Crystal record: NiPd3 (Cmmm)

This crystal was modelled from PtPd3 (Cmmm; itself a constructed crystal) by replacing Pt by Ni.

How was it computed?
Our DFT code relaxed the cell in PBEsol, with our DFT code's soft PAW datasets, plane waves to 420 eV, Gaussian smearing of 0.1 eV. A copy was also relaxed with the hybrid HSE06 (our DFT code) and the machine-learned potential PET-OMat-S.

Computing times, on virtual CPUs of a shared Intel Xeon server
Method | k-points | One run
PBEsol (our DFT code) | 8×8×13 | 80 s on 1 CPU
r2SCAN (our DFT code) | 8×8×13 | 62 s on 1 CPU
MS0 (VASP) | 8×8×13 | not given
HSE06 (our DFT code) | 7×7×11 | 82 s on 6 CPUs
RPA@PBEsol (VASP) | n/a | not given
PET-OMat-S | n/a | under 1 s on 1 CPU
PBEsol+DMFT (w2dynamics) | 18×10×10 | not given
One run is the wall time to compute the 4-atom cell from scratch, at fixed geometry with those k-points, plus any analysis of its bands, orbitals and charges, which differs between methods. The RPA's time for a cell covers about twenty starts of its program, on the primitive cell and several k-meshes, which count as one run. DMFT's k-points and times are for primitive cells, which can have fewer atoms, and one run covers its bands and all the iterations of its loop.

HSE06 tends to make a metal's bands too wide and its moments too large, so a GGA is often nearer to measurement. The density of states is a broadened average over interpolated bands, and can be 20% or more from the value at the Fermi level itself. Bulk NiPd3 was computed with parallel spins. At its relaxed geometry under PBEsol, the lower of two antiparallel starts ends about 55 meV per magnetic atom higher, and no other order was tried.

Where are the atoms?
data_NiPd3
_symmetry_space_group_name_H-M 'Cmmm'
_symmetry_Int_Tables_number 65
_cell_length_a 5.361
_cell_length_b 7.543
_cell_length_c 2.709
_cell_angle_alpha 90
_cell_angle_beta 90
_cell_angle_gamma 90
loop_
_atom_site_label
_atom_site_fract_x
_atom_site_fract_y
_atom_site_fract_z
Pd1 0 0 0
Pd2 0.25 0.25 0.5
Ni1 0 0.5 0

What does the calculation predict?
Formation energy (eV/atom): PBEsol gives 0.048, HSE06 gives −0.167, PET-OMat-S gives 0.030
Spin moment per atom (μB): PBEsol gives 0.43, HSE06 gives 0.55
Volume per atom (Å³): PBEsol gives 13.69, HSE06 gives 14.36, PET-OMat-S gives 14.32
Bulk modulus (GPa): PBEsol gives 205, HSE06 gives 166, PET-OMat-S gives 162
Density of states at E_F (states/eV per atom): PBEsol gives 1.68, HSE06 gives 0.40

It has no band gap in PBEsol, and the states at the Fermi level are mainly Pd d and Ni d. It has none in HSE06 either. Dynamical mean-field theory (PBEsol+DMFT in w2dynamics; U = 8.5 eV and J = 0.93 eV on Ni d; U = 5.1 eV and J = 0.7 eV on Pd d) describes the paramagnet at 600 K. Such results depend on U and J. The paramagnet is a metal whose quasiparticles are damped, so its mass enhancement is rough. It has a mass enhancement of 1.6 and unscreened d moments of up to 0.9 μB.

What is known of its stability?
At 0 K, PBEsol finds no imaginary vibration at the zone centre. In PBEsol it is unstable against its elements. The RPA's numerical error is about 5 meV per atom in a crystal with a clear gap and 15 in one without (40 in a magnetic metal), or at times three times that, so it doesn't resolve smaller differences. Its formation energies count from magnetic elements whose own energies can be 0.1 to 0.2 eV per atom off. In RPA@PBEsol (VASP), at the PBEsol geometry and so with some strain energy, this crystal's formation energy from the elements is −0.009 eV/atom.